Relaxed point defects in ScHo2Cu3O6 (P63/mcm)

Each is one defect in a periodic cell, named by the atoms that it adds and removes. Nearby atoms may have rearranged, and its site needn't be the most stable one. Unless it was free, the lattice is the bulk crystal's, which may come from another functional.

O in place of one Sc atom (Cu18Ho12O37Sc5, charge -4, atomic moments summing to 1 μB), loosely relaxed in r2SCAN:
72
Lattice="8.8439 5.1061 0 0 10.2121 0 0 0 11.3417" pbc="T T T"
Ho 0.055 3.352 0.119
Ho 2.928 8.531 0.129
Ho 5.996 3.47 0.365
O 2.121 3.48 1.033
O 4.775 5.284 0.986
O 1.985 6.672 0.997
O 5.038 8.582 0.967
O 7.81 10.267 0.974
O 4.972 11.771 0.963
O 8.027 13.38 1.033
O 7.673 6.996 1.11
O 2.269 10.318 1.115
Cu 2.146 3.507 2.838
Cu 4.725 5.24 2.811
Cu 1.961 6.622 2.801
Cu 5.107 8.629 2.782
Cu 7.758 10.331 2.788
Cu 4.897 11.674 2.791
Cu 7.982 13.488 2.818
O 6.006 3.65 2.877
Cu 7.743 6.899 2.875
Cu 2.116 10.368 2.874
O 1.925 6.701 4.629
O 5.068 8.557 4.616
O 7.797 10.343 4.618
O 4.83 11.754 4.637
O 2.111 3.464 4.658
O 4.756 5.349 4.661
O 7.818 6.719 4.677
O 1.895 10.369 4.674
O 8.111 13.661 4.653
Ho 5.908 3.462 5.121
Ho 0.009 3.435 5.426
Ho 2.964 8.546 5.369
Sc 5.903 10.258 5.619
Sc 0.008 0.026 5.665
Sc 2.966 5.143 5.688
Ho 2.987 1.74 5.887
Ho 5.893 6.835 5.88
Ho 8.837 11.954 5.863
O 0.869 1.721 6.628
O 4.03 3.567 6.624
O 1.059 5.032 6.645
O 6.938 4.999 6.576
O 1.069 8.661 6.598
O 6.933 8.676 6.639
O 4.027 10.113 6.639
O 6.738 11.949 6.603
O 3.786 6.864 6.653
Cu 0.973 1.865 8.429
Cu 6.715 4.917 8.398
Cu 1.192 8.498 8.385
Cu 6.695 11.944 8.444
Cu 4.091 3.582 8.471
Cu 1.114 4.977 8.462
Cu 3.784 6.824 8.469
Cu 6.938 8.71 8.455
Cu 4.075 10.088 8.454
O 1.267 8.329 10.132
O 1.089 1.961 10.185
O 6.596 4.958 10.18
O 3.994 3.515 10.301
O 1.116 5.035 10.266
O 3.878 6.781 10.267
O 6.939 8.641 10.25
O 4.062 10.142 10.25
O 6.786 11.887 10.255
Ho 5.973 6.787 11.13
Ho 0.029 6.852 11.079
Sc 2.997 5.117 11.238
Ho 2.982 11.904 11.177
Sc 5.934 10.227 11.314

Ho in place of one O atom (Cu18Ho13O35Sc6, charge +1), relaxed in r2SCAN:
72
Lattice="8.8439 5.1061 0 0 10.2121 0 0 0 11.3417" pbc="T T T"
Sc 3.01 5.161 0.02
Sc 5.942 10.291 0.011
Ho 0.028 3.464 0.086
Ho 3.049 8.568 0.072
Ho 5.929 3.457 0.242
O 4.888 11.826 0.921
O 2.106 3.499 0.968
O 4.826 5.291 0.967
O 7.858 6.772 0.982
O 5.074 8.592 0.988
O 7.836 10.33 1.042
O 8.226 13.715 1.239
O 1.913 6.962 1.265
Cu 2.151 10.637 2.308
Cu 2.192 3.493 2.784
Cu 4.839 4.837 2.813
Cu 7.84 6.643 2.798
Cu 4.955 8.532 2.807
Cu 5.036 12.36 2.772
Cu 6.949 13.827 2.842
Cu 2.752 6.129 2.866
Cu 7.772 10.309 2.865
Ho 0.895 8.306 2.975
O 1.785 9.98 4.389
O 1.844 6.852 4.509
O 8.133 13.562 4.514
O 1.977 3.44 4.591
O 7.844 6.66 4.624
O 4.929 8.502 4.636
O 4.87 11.704 4.585
O 4.713 5.169 4.675
O 7.78 10.253 4.681
Ho 5.847 13.556 5.413
Ho 8.802 8.466 5.588
Sc 5.848 10.193 5.611
Ho 2.914 11.841 5.56
Sc 2.924 5.033 5.675
Ho 5.864 6.748 5.735
Ho 2.947 8.471 5.72
Sc 8.811 15.272 5.67
Ho 8.792 11.869 5.928
O 0.927 1.561 6.632
O 3.865 3.394 6.611
O 6.942 4.959 6.63
O 1.058 5.014 6.717
O 3.795 6.684 6.713
O 0.946 8.603 6.747
O 6.825 8.565 6.66
O 3.96 10.191 6.659
O 6.728 11.861 6.696
Cu 3.958 3.542 8.447
Cu 0.923 1.529 8.472
Cu 7.032 4.932 8.469
Cu 1.147 5.076 8.541
Cu 3.737 6.734 8.527
Cu 6.88 8.655 8.469
Cu 3.991 10.182 8.473
Cu 6.747 11.935 8.531
Cu 1.015 8.762 8.559
O 0.943 1.648 10.317
O 4.002 3.628 10.283
O 7.025 5.036 10.317
O 3.811 6.837 10.337
O 6.934 8.682 10.285
O 4.038 10.202 10.288
O 1.126 5.155 10.358
O 1.059 8.742 10.389
O 6.863 11.97 10.354
Ho 3.047 1.823 11.081
Ho 0.05 6.882 11.21
Ho 5.931 6.863 11.16
Sc 8.818 5.18 11.328

Ho in place of one O atom (Cu18Ho13O35Sc6, charge +3), loosely relaxed in r2SCAN:
72
Lattice="8.8439 5.1061 0 0 10.2121 0 0 0 11.3417" pbc="T T T"
Ho 0.039 3.477 0.019
Ho 5.953 3.47 0.012
Sc 5.957 10.274 0.015
O 2.096 3.536 0.977
O 4.885 5.207 1.001
O 7.891 6.813 0.984
O 5.032 8.624 0.989
O 7.842 10.306 1.039
O 4.973 11.924 0.978
O 8.044 13.724 1.227
O 1.901 6.999 1.263
Cu 2.112 10.668 2.333
Cu 2.083 3.484 2.783
Cu 4.844 5.056 2.801
Cu 2.432 5.996 2.849
Cu 7.932 6.716 2.794
Cu 4.958 8.618 2.805
Cu 4.998 11.926 2.786
Cu 6.946 13.754 2.849
Cu 7.786 10.261 2.862
Ho 0.878 8.338 3
O 1.766 9.952 4.393
O 1.828 6.87 4.505
O 8 13.567 4.506
O 1.98 3.443 4.585
O 4.805 5.042 4.609
O 7.896 6.677 4.613
O 4.899 8.532 4.626
O 4.962 11.812 4.59
O 7.795 10.219 4.68
Ho 2.916 11.828 5.512
Ho 5.883 6.77 5.635
Ho 8.822 8.461 5.648
Sc 5.877 10.158 5.614
Sc 2.938 5.01 5.671
Ho 5.863 13.552 5.703
Sc 8.817 15.29 5.687
Ho 2.945 8.467 5.781
Ho 8.805 11.839 5.908
O 0.973 1.546 6.63
O 3.833 3.383 6.628
O 6.957 5.04 6.646
O 3.978 10.222 6.643
O 1.105 5.028 6.715
O 3.846 6.644 6.665
O 6.811 8.544 6.651
O 0.911 8.589 6.746
O 6.758 11.79 6.721
Cu 0.97 1.519 8.473
Cu 3.878 3.539 8.452
Cu 1.209 5.102 8.541
Cu 7.081 5.072 8.468
Cu 3.795 6.678 8.496
Cu 6.848 8.652 8.466
Cu 4.029 10.252 8.47
Cu 6.772 11.828 8.538
Cu 0.951 8.759 8.568
O 0.983 1.642 10.321
O 3.978 3.618 10.277
O 7.041 5.123 10.3
O 3.848 6.815 10.325
O 6.909 8.687 10.285
O 4.053 10.254 10.302
O 6.87 11.928 10.342
O 1.153 5.189 10.358
O 1.011 8.743 10.407
Ho 3.042 1.826 11.151
Ho 0.044 6.874 11.242
Ho 5.94 6.899 11.221
Sc 3.015 5.161 11.334
Sc 8.819 5.215 11.331
Ho 3.035 8.569 11.335

Ho in place of one O atom (Cu18Ho13O35Sc6, charge +5), relaxed in r2SCAN:
72
Lattice="8.8439 5.1061 0 0 10.2121 0 0 0 11.3417" pbc="T T T"
Sc 3.01 5.125 0.005
Sc 5.938 10.245 0.025
Ho 5.937 3.429 0.074
O 2.11 3.462 0.964
O 4.865 5.182 1.013
O 7.914 6.745 0.98
O 4.925 8.602 0.969
O 7.836 10.272 1.041
O 4.875 11.88 0.982
O 1.94 7.091 1.233
O 8.074 13.75 1.227
Cu 2.128 3.512 2.768
Cu 4.863 5.038 2.803
Cu 2.654 6.178 2.807
Cu 7.906 6.739 2.786
Cu 4.95 8.547 2.785
Cu 4.973 11.928 2.789
Cu 6.941 13.48 2.829
Cu 7.797 10.283 2.866
Ho 0.862 8.308 3.029
Cu 1.419 1.241 3.184
O 1.738 9.936 4.275
O 1.848 6.874 4.468
O 8.022 13.536 4.498
O 2.019 3.396 4.567
O 4.84 5.05 4.597
O 7.923 6.685 4.594
O 4.938 8.536 4.6
O 4.956 11.822 4.592
O 7.837 10.231 4.682
Sc 2.963 5.05 5.616
Ho 5.898 6.786 5.636
Sc 5.919 10.163 5.596
Ho -0.001 3.369 5.668
Ho 2.986 8.474 5.735
Ho 3.008 11.91 5.725
Ho 5.913 13.559 5.666
Sc 8.819 15.282 5.712
Ho 8.831 11.832 5.941
O 0.979 1.533 6.634
O 3.893 3.466 6.639
O 6.981 5.049 6.633
O 3.852 6.667 6.62
O 4.028 10.189 6.643
O 1.158 5.02 6.708
O 6.837 8.549 6.651
O 0.957 8.61 6.718
O 6.778 11.801 6.725
Cu 3.829 6.607 8.444
Cu 0.961 1.467 8.472
Cu 3.929 3.629 8.453
Cu 1.239 5.085 8.541
Cu 7.011 5.056 8.453
Cu 6.846 8.642 8.47
Cu 0.952 8.771 8.544
Cu 4.065 10.222 8.461
Cu 6.771 11.824 8.547
O 0.98 1.579 10.33
O 4.002 3.626 10.273
O 6.929 5.095 10.275
O 3.902 6.706 10.268
O 6.884 8.652 10.302
O 4.049 10.242 10.286
O 1.156 5.171 10.369
O 0.982 8.729 10.389
O 6.847 11.909 10.365
Ho 3.07 1.863 11.011
Ho 3.061 8.452 11.091
Sc 8.687 5.164 11.169
Ho 0.032 3.453 11.338
Ho 0.027 6.841 11.256
Ho 5.927 6.879 11.28

Ho in place of one O atom (Cu18Ho13O35Sc6, charge +2, atomic moments summing to 0.7 μB), loosely relaxed in r2SCAN:
72
Lattice="8.8439 5.1061 0 0 10.2121 0 0 0 11.3417" pbc="T T T"
Sc 3.017 5.166 0.005
Ho 3.049 8.572 0.043
Sc 5.962 10.28 0.002
Ho 0.042 3.472 0.074
Ho 5.952 3.468 0.175
O 4.925 11.865 0.946
O 2.115 3.513 0.972
O 4.859 5.267 0.982
O 7.873 6.787 0.98
O 5.07 8.608 0.984
O 7.843 10.327 1.043
O 8.161 13.715 1.248
O 1.91 6.977 1.252
Cu 2.18 10.651 2.317
Cu 2.128 3.492 2.785
Cu 4.85 5.017 2.8
Cu 7.87 6.684 2.796
Cu 4.969 8.594 2.804
Cu 4.97 11.964 2.776
Cu 6.898 13.725 2.845
Cu 2.59 6.078 2.858
Cu 7.765 10.293 2.868
Ho 0.876 8.335 2.984
O 1.773 9.977 4.398
O 1.828 6.865 4.51
O 8.074 13.561 4.504
O 1.981 3.438 4.592
O 4.746 5.122 4.634
O 7.858 6.667 4.619
O 4.918 8.523 4.633
O 4.899 11.745 4.593
O 7.777 10.245 4.686
Ho 5.857 13.558 5.511
Ho 8.807 8.466 5.601
Sc 5.86 10.173 5.634
Ho 2.907 11.839 5.561
Sc 2.93 5.022 5.676
Ho 5.869 6.763 5.696
Ho 2.942 8.472 5.739
Sc 8.809 15.28 5.676
Ho 8.798 11.858 5.923
O 0.935 1.559 6.631
O 3.866 3.396 6.618
O 6.938 4.988 6.632
O 1.077 5.016 6.715
O 3.814 6.668 6.689
O 0.928 8.599 6.746
O 6.821 8.557 6.658
O 3.965 10.202 6.658
O 6.733 11.846 6.706
Cu 0.932 1.527 8.471
Cu 3.95 3.546 8.451
Cu 7.041 4.988 8.467
Cu 1.175 5.08 8.541
Cu 3.764 6.711 8.511
Cu 6.872 8.654 8.469
Cu 4.015 10.212 8.476
Cu 6.746 11.909 8.535
Cu 0.985 8.76 8.562
O 0.961 1.649 10.318
O 4.014 3.628 10.286
O 7.035 5.063 10.311
O 3.832 6.831 10.329
O 6.939 8.689 10.284
O 4.055 10.226 10.296
O 1.143 5.166 10.358
O 1.046 8.746 10.396
O 6.863 11.966 10.353
Ho 3.048 1.829 11.094
Ho 0.054 6.881 11.215
Ho 5.943 6.882 11.17
Sc 8.824 5.196 11.327

Ho in place of one O atom (Cu18Ho13O35Sc6, charge +4, atomic moments summing to 0.6 μB), loosely relaxed in r2SCAN:
72
Lattice="8.8439 5.1061 0 0 10.2121 0 0 0 11.3417" pbc="T T T"
Ho 5.931 3.445 0.027
Sc 5.932 10.262 0.017
O 2.075 3.521 0.977
O 4.858 5.183 1.004
O 7.895 6.793 0.986
O 4.951 8.621 0.979
O 7.822 10.282 1.038
O 4.929 11.902 0.99
O 8.035 13.732 1.218
O 1.907 7.068 1.256
Cu 1.729 11.062 2.701
Cu 2.082 3.461 2.784
Cu 4.841 5.023 2.801
Cu 2.546 6.08 2.824
Cu 8.052 6.709 2.79
Cu 4.953 8.596 2.795
Cu 4.999 11.925 2.795
Cu 6.944 13.576 2.842
Cu 7.789 10.272 2.864
Ho 0.887 8.334 3.014
O 1.774 9.971 4.344
O 1.848 6.886 4.479
O 8.021 13.56 4.499
O 2.004 3.439 4.588
O 4.832 5.032 4.603
O 7.943 6.686 4.603
O 4.926 8.545 4.612
O 4.981 11.82 4.597
O 7.824 10.223 4.683
Ho 5.908 6.777 5.601
Sc 5.909 10.161 5.619
Ho 2.962 11.865 5.588
Ho 0.001 3.364 5.673
Sc 2.961 5.024 5.651
Ho 5.897 13.558 5.707
Sc 8.827 15.3 5.705
Ho 2.98 8.468 5.767
Ho 8.833 11.842 5.91
O 0.993 1.542 6.641
O 3.863 3.409 6.631
O 6.982 5.057 6.642
O 3.874 6.654 6.631
O 4.006 10.214 6.644
O 1.142 5.038 6.712
O 6.826 8.535 6.652
O 0.945 8.606 6.726
O 6.787 11.796 6.72
Cu 0.98 1.49 8.48
Cu 3.874 3.547 8.452
Cu 1.225 5.111 8.539
Cu 7.054 5.079 8.465
Cu 3.826 6.637 8.458
Cu 6.834 8.633 8.47
Cu 4.029 10.255 8.467
Cu 6.778 11.821 8.536
Cu 0.944 8.771 8.55
O 0.979 1.611 10.333
O 3.958 3.587 10.278
O 6.978 5.12 10.296
O 3.867 6.757 10.288
O 6.872 8.665 10.296
O 4.025 10.264 10.299
O 6.849 11.912 10.348
O 1.146 5.192 10.361
O 0.974 8.737 10.394
Ho 3.034 1.836 11.147
Ho 3.033 8.503 11.185
Ho 0.02 3.47 11.328
Sc 3.007 5.126 11.324
Sc 8.744 5.195 11.261
Ho 0.018 6.857 11.262
Ho 5.921 6.89 11.278

Ho in place of one Cu atom (Cu17Ho13O36Sc6, charge +2), loosely relaxed in r2SCAN:
72
Lattice="8.8439 5.1061 0 0 10.2121 0 0 0 11.3417" pbc="T T T"
Ho 0.014 6.813 0.039
Ho 5.92 6.826 0.062
Ho 2.958 11.915 0.126
O 2.019 3.52 1.043
O 4.863 5.07 1.001
O 7.964 6.73 1.036
O 4.943 8.617 1.012
O 7.784 10.214 1.043
O 5.023 11.88 1.011
O 2.046 6.821 1.063
O 1.836 10.133 1.112
O 8.041 13.769 1.181
Cu 2.027 3.62 2.847
Cu 4.894 4.966 2.808
Cu 7.946 6.765 2.842
Cu 4.978 8.639 2.827
Ho 0.903 9.259 2.833
Cu 5.145 11.923 2.809
Cu 7.049 13.539 2.833
Cu 2.124 6.671 2.858
Cu 7.739 10.238 2.863
O 8.061 13.764 4.48
O 1.993 3.532 4.649
O 4.838 5.091 4.619
O 7.978 6.746 4.648
O 4.925 8.622 4.644
O 1.827 10.116 4.562
O 5.014 11.864 4.607
O 2.044 6.818 4.653
O 7.802 10.212 4.674
Ho 2.954 11.907 5.51
Ho 5.912 6.831 5.575
Ho 0.02 3.433 5.75
Ho 5.9 3.417 5.707
Sc 2.976 5.105 5.694
Ho 0.018 6.812 5.679
Sc 5.916 10.226 5.676
Sc 0.018 0.045 5.822
Ho 2.993 8.529 5.838
O 3.894 3.442 6.647
O 1.025 1.637 6.688
O 6.965 5.13 6.665
O 1.108 5.157 6.713
O 3.95 6.71 6.698
O 0.922 8.59 6.722
O 6.818 8.58 6.687
O 4.028 10.305 6.673
O 6.866 11.871 6.672
Cu 1.018 1.611 8.507
Cu 3.858 3.453 8.475
Cu 7.005 5.133 8.481
Cu 1.153 5.161 8.534
Cu 3.933 6.648 8.518
Cu 0.875 8.607 8.531
Cu 6.805 8.616 8.507
Cu 4.07 10.325 8.494
Cu 6.872 11.829 8.488
O 1.011 1.65 10.328
O 3.876 3.45 10.311
O 6.982 5.139 10.3
O 3.932 6.715 10.332
O 0.921 8.578 10.331
O 6.847 8.587 10.326
O 4.029 10.288 10.319
O 6.897 11.85 10.312
O 1.099 5.153 10.353
Sc 0.015 0.044 11.2
Ho 5.902 3.419 11.226
Ho 2.988 8.526 11.201
Ho 0.018 3.429 11.321
Sc 2.979 5.102 11.331
Sc 5.922 10.223 11.322

Ho in place of one Cu atom (Cu17Ho13O36Sc6, charge +1, atomic moments summing to 0.8 μB), loosely relaxed in r2SCAN:
72
Lattice="8.8439 5.1061 0 0 10.2121 0 0 0 11.3417" pbc="T T T"
Ho 0.015 3.427 0.046
Ho 5.907 3.417 0.114
Ho 2.96 11.912 0.064
O 2.041 3.508 1.048
O 4.813 5.167 0.998
O 7.927 6.713 1.027
O 4.977 8.592 0.997
O 7.782 10.246 1.04
O 4.952 11.795 1.005
O 2.028 6.809 1.058
O 1.851 10.151 1.104
O 8.173 13.776 1.209
Cu 4.919 4.888 2.825
Cu 7.879 6.719 2.837
Cu 5.004 8.606 2.816
Ho 0.923 9.228 2.834
Cu 5.152 12.06 2.824
Cu 6.976 13.674 2.822
Cu 2.07 3.609 2.857
Cu 2.118 6.63 2.852
Cu 7.734 10.261 2.861
O 8.18 13.772 4.454
O 7.943 6.733 4.648
O 2.027 6.798 4.647
O 4.96 8.597 4.638
O 1.846 10.139 4.563
O 4.939 11.782 4.637
O 2.014 3.52 4.66
O 4.786 5.174 4.651
O 7.797 10.24 4.673
Ho 5.901 3.411 5.502
Ho 2.955 11.908 5.583
Ho 0.014 3.434 5.691
Sc 2.982 5.103 5.72
Ho 0.016 6.823 5.713
Ho 5.909 6.819 5.654
Sc 5.907 10.235 5.678
Sc 0.019 0.031 5.806
Ho 2.998 8.53 5.77
O 3.94 3.454 6.644
O 6.842 11.917 6.65
O 0.988 1.651 6.694
O 1.087 5.138 6.715
O 6.962 5.06 6.651
O 3.916 6.738 6.708
O 0.956 8.598 6.716
O 6.844 8.592 6.692
O 4.024 10.261 6.687
Cu 0.985 1.622 8.511
Cu 3.946 3.476 8.482
Cu 6.988 5.02 8.479
Cu 1.121 5.14 8.536
Cu 3.875 6.682 8.514
Cu 0.917 8.62 8.518
Cu 6.855 8.62 8.507
Cu 4.064 10.284 8.496
Cu 6.832 11.915 8.479
O 0.978 1.666 10.33
O 3.93 3.463 10.329
O 6.974 5.062 10.31
O 3.899 6.737 10.317
O 0.955 8.586 10.316
O 6.881 8.601 10.322
O 4.025 10.251 10.309
O 6.865 11.903 10.319
O 1.085 5.128 10.355
Sc 0.018 0.028 11.204
Sc 2.987 5.102 11.319
Ho 0.014 6.825 11.331
Ho 5.921 6.814 11.314
Ho 2.995 8.53 11.255
Sc 5.918 10.236 11.316

Cu in place of one O atom (Cu19Ho12O35Sc6, charge +1), loosely relaxed in r2SCAN:
72
Lattice="8.8439 5.1061 0 0 10.2121 0 0 0 11.3417" pbc="T T T"
Sc 2.934 5.061 0.006
Sc 5.887 10.179 0.014
Ho 8.825 11.88 0.007
Ho 5.878 6.782 0.054
Ho 2.967 11.92 0.167
O 4.874 8.55 0.949
O 4.818 5.037 0.975
O 7.877 6.716 1
O 2.039 6.772 0.985
O 7.781 10.152 1.001
O 7.815 13.645 0.985
O 1.951 3.511 1.068
O 5.01 11.832 1.056
Cu 1.576 8.992 2.041
Cu 4.772 5.067 2.782
Cu 2.071 6.722 2.806
Cu 8.082 6.681 2.811
Cu 4.821 8.636 2.773
Cu 7.781 10.165 2.819
Cu 7.982 13.717 2.793
Cu 2.014 3.377 2.885
Cu 1.966 11.019 2.909
Cu 4.82 11.786 2.871
O 4.817 5.098 4.59
O 2.018 6.737 4.616
O 7.966 6.751 4.627
O 4.937 8.613 4.588
O 7.796 10.206 4.632
O 7.943 13.709 4.61
O 2.03 3.435 4.697
O 1.909 10.32 4.738
O 4.896 11.845 4.685
Ho 5.912 3.418 5.629
Ho 5.903 6.821 5.575
Ho 2.946 8.551 5.626
Sc 5.9 10.212 5.635
Sc 0.03 0.023 5.68
Ho 0.008 3.409 5.716
Sc 2.967 5.117 5.661
Ho 0.01 6.817 5.658
Ho 2.955 1.716 5.866
O 6.952 5.133 6.633
O 3.908 6.758 6.633
O 3.943 3.547 6.728
O 1.097 5.132 6.69
O 0.948 8.585 6.702
O 6.812 8.577 6.66
O 4.058 10.174 6.728
O 6.839 11.847 6.654
O 0.898 1.646 6.814
Cu 6.985 5.126 8.445
Cu 3.911 6.633 8.439
Cu 3.853 3.51 8.538
Cu 1.133 5.111 8.502
Cu 6.772 8.587 8.476
Cu 0.901 8.652 8.519
Cu 4.053 10.229 8.539
Cu 6.82 11.769 8.468
Cu 0.93 1.497 8.629
O 1.068 5.092 10.319
O 6.938 5.097 10.271
O 3.924 6.607 10.253
O 6.799 8.544 10.301
O 0.907 8.606 10.345
O 6.84 11.776 10.29
O 3.799 3.391 10.355
O 3.973 10.274 10.357
O 1.016 1.493 10.459
Ho 3.009 8.402 11.019
Ho 5.863 13.562 11.231
Sc 8.711 5.074 11.317
Ho 8.827 8.47 11.273

Cu in place of one O atom (Cu19Ho12O35Sc6, charge +3), loosely relaxed in r2SCAN:
72
Lattice="8.8439 5.1061 0 0 10.2121 0 0 0 11.3417" pbc="T T T"
Ho 5.872 6.828 0.005
Ho 8.825 8.51 0.004
Ho 5.873 13.597 0.056
O 2.048 3.456 0.974
O 4.792 5.117 0.995
O 7.874 6.685 0.99
O 2.02 6.759 0.982
O 4.886 8.58 0.982
O 7.771 10.218 1.025
O 4.866 11.83 0.987
O 7.9 13.722 0.99
Cu 2.123 3.506 2.782
Cu 4.738 5.097 2.796
Cu 2.041 6.717 2.789
Cu 7.939 6.671 2.797
Cu 4.852 8.601 2.797
Cu 7.774 10.206 2.848
Cu 4.844 11.776 2.806
Cu 8.006 13.684 2.795
Cu 1.58 9.031 3.062
Cu 1.49 1.29 3.212
O 2.029 3.372 4.594
O 4.832 5.073 4.588
O 2.014 6.714 4.604
O 7.971 6.689 4.608
O 4.944 8.553 4.611
O 1.917 10.192 4.551
O 4.924 11.782 4.62
O 7.982 13.646 4.607
O 7.823 10.177 4.658
Sc 2.982 5.066 5.617
Ho 5.916 6.772 5.598
Sc 5.923 10.176 5.625
Ho 5.92 13.565 5.559
Ho 0.015 3.371 5.711
Ho 0.015 6.766 5.731
Ho 2.997 8.459 5.735
Sc 8.836 15.27 5.732
Ho 3.015 11.884 5.812
O 3.943 3.479 6.65
O 6.968 5.056 6.64
O 3.92 6.672 6.638
O 0.958 1.563 6.723
O 1.136 5.056 6.674
O 6.835 8.53 6.651
O 0.974 8.577 6.722
O 4.061 10.154 6.704
O 6.825 11.823 6.655
Cu 3.892 6.621 8.447
Cu 0.932 1.473 8.548
Cu 3.937 3.578 8.455
Cu 1.146 5.078 8.495
Cu 6.95 5.062 8.453
Cu 6.808 8.589 8.47
Cu 0.956 8.708 8.543
Cu 4.049 10.178 8.509
Cu 6.794 11.797 8.475
O 3.921 3.535 10.267
O 1.058 5.094 10.312
O 6.856 5.09 10.267
O 3.895 6.693 10.259
O 6.83 8.587 10.303
O 3.977 10.21 10.323
O 6.807 11.844 10.309
O 0.953 1.537 10.39
O 0.961 8.68 10.385
Ho 3.013 1.819 11.104
Ho 3.012 8.398 11.138
Sc 8.63 5.105 11.157
Sc 2.932 5.109 11.325
Sc 5.892 10.208 11.336
Ho 8.824 11.903 11.298

Cu in place of one O atom (Cu19Ho12O35Sc6, charge -1), loosely relaxed in r2SCAN:
72
Lattice="8.8439 5.1061 0 0 10.2121 0 0 0 11.3417" pbc="T T T"
Sc 5.877 10.216 0.007
Ho 5.874 3.424 0.116
Ho 8.82 8.541 0.147
Ho 2.984 8.465 0.26
O 2.077 3.519 0.977
O 4.813 5.213 0.962
O 1.901 6.631 0.982
O 7.727 6.746 0.972
O 5.106 8.554 0.968
O 7.771 10.317 1.016
O 4.88 11.849 0.972
O 7.917 13.689 0.992
Cu 1.34 1.237 2.063
Cu 2.136 3.438 2.802
Cu 4.775 5.246 2.782
Cu 7.847 6.65 2.793
Cu 2.304 7.179 2.844
Cu 4.422 8.506 2.829
Cu 2.267 9.566 2.839
Cu 7.778 10.278 2.832
Cu 4.771 11.689 2.789
Cu 8.124 13.708 2.803
O 2.096 3.387 4.619
O 4.853 5.119 4.593
O 7.903 6.643 4.613
O 7.809 10.22 4.64
O 4.909 11.737 4.612
O 8.025 13.615 4.624
O 1.95 6.586 4.681
O 5.106 8.509 4.663
O 1.883 10.246 4.713
Ho 0.036 3.349 5.516
Ho 2.984 8.449 5.455
Ho 5.932 13.56 5.482
Sc 2.967 5.071 5.637
Ho 5.932 6.766 5.742
Sc 5.913 10.135 5.652
Sc 0.067 10.154 5.68
Ho 0.053 6.758 5.787
Ho 2.967 11.838 5.792
O 3.991 3.457 6.643
O 0.905 1.634 6.722
O 1.091 4.967 6.679
O 6.979 4.984 6.655
O 3.89 6.702 6.66
O 1.018 8.551 6.747
O 6.944 8.555 6.675
O 4.048 10.102 6.709
O 6.807 11.836 6.659
Cu 0.869 1.601 8.538
Cu 3.979 3.537 8.451
Cu 1.059 4.971 8.482
Cu 6.995 4.985 8.464
Cu 3.798 6.767 8.468
Cu 6.952 8.666 8.476
Cu 3.978 10.095 8.531
Cu 6.756 11.856 8.475
Cu 1.067 8.711 8.571
O 3.943 3.546 10.267
O 1.014 5.046 10.289
O 6.938 5.053 10.28
O 3.791 6.815 10.289
O 6.919 8.668 10.285
O 6.772 11.898 10.297
O 0.884 1.645 10.363
O 1.045 8.736 10.423
O 3.945 10.151 10.361
Ho 2.982 1.782 11.106
Ho 5.853 6.869 11.119
Ho 0.005 6.842 11.205
Sc 8.732 5.137 11.31
Sc 2.913 5.173 11.306

Cu in place of one O atom (Cu19Ho12O35Sc6, charge -3), loosely relaxed in r2SCAN:
72
Lattice="8.8439 5.1061 0 0 10.2121 0 0 0 11.3417" pbc="T T T"
Sc 8.711 5.047 0.009
Sc 5.902 10.2 0.024
Ho 5.882 6.762 0.197
Ho 2.959 1.725 0.271
Ho 8.83 11.889 0.262
O 2.169 6.72 0.934
O 1.888 3.577 0.983
O 4.797 4.971 0.988
O 7.934 6.733 1.027
O 4.858 8.57 0.973
O 7.723 10.046 1
O 5.092 11.852 0.988
O 7.696 13.741 0.968
Cu 1.469 8.926 2.006
Cu 2.279 3.043 2.843
Cu 4.753 4.916 2.801
Cu 1.406 6.694 2.839
Cu 8.177 6.719 2.832
Cu 4.724 8.719 2.789
Cu 8.09 10.665 2.829
Cu 4.354 11.901 2.835
Cu 8.207 13.137 2.831
Cu 2.189 10.87 2.86
O 4.841 5.057 4.607
O 8.022 6.791 4.645
O 4.889 8.664 4.606
O 1.932 3.61 4.694
O 2.17 6.78 4.664
O 7.752 10.105 4.666
O 1.87 10.154 4.736
O 5.089 11.887 4.668
O 7.842 13.831 4.665
Ho 0.023 6.84 5.4
Ho 2.973 1.745 5.474
Ho 5.913 6.846 5.453
Sc 2.948 5.145 5.649
Sc 5.921 10.26 5.641
Sc 0.033 10.22 5.685
Ho 0.023 3.453 5.811
Ho 2.952 8.539 5.791
Ho 5.933 13.629 5.752
O 3.879 3.486 6.683
O 1.07 5.232 6.694
O 6.943 5.238 6.682
O 4.022 6.74 6.67
O 0.895 8.543 6.728
O 6.767 8.538 6.678
O 4.039 10.296 6.725
O 6.935 11.844 6.673
O 1.004 1.644 6.751
Cu 3.796 3.41 8.487
Cu 1.037 5.242 8.497
Cu 6.955 5.263 8.49
Cu 4.066 6.654 8.466
Cu 6.714 8.492 8.488
Cu 0.849 8.558 8.544
Cu 3.99 10.32 8.544
Cu 6.953 11.759 8.478
Cu 1.044 1.494 8.567
O 3.782 3.375 10.306
O 1.012 5.161 10.302
O 6.921 5.175 10.295
O 4.005 6.623 10.272
O 6.747 8.478 10.303
O 6.911 11.753 10.291
O 1.031 1.473 10.414
O 0.874 8.563 10.364
O 3.941 10.276 10.368
Ho 2.982 8.397 11.034
Ho 5.873 13.55 11.144
Ho 8.829 8.492 11.216
Sc 2.896 5.061 11.331
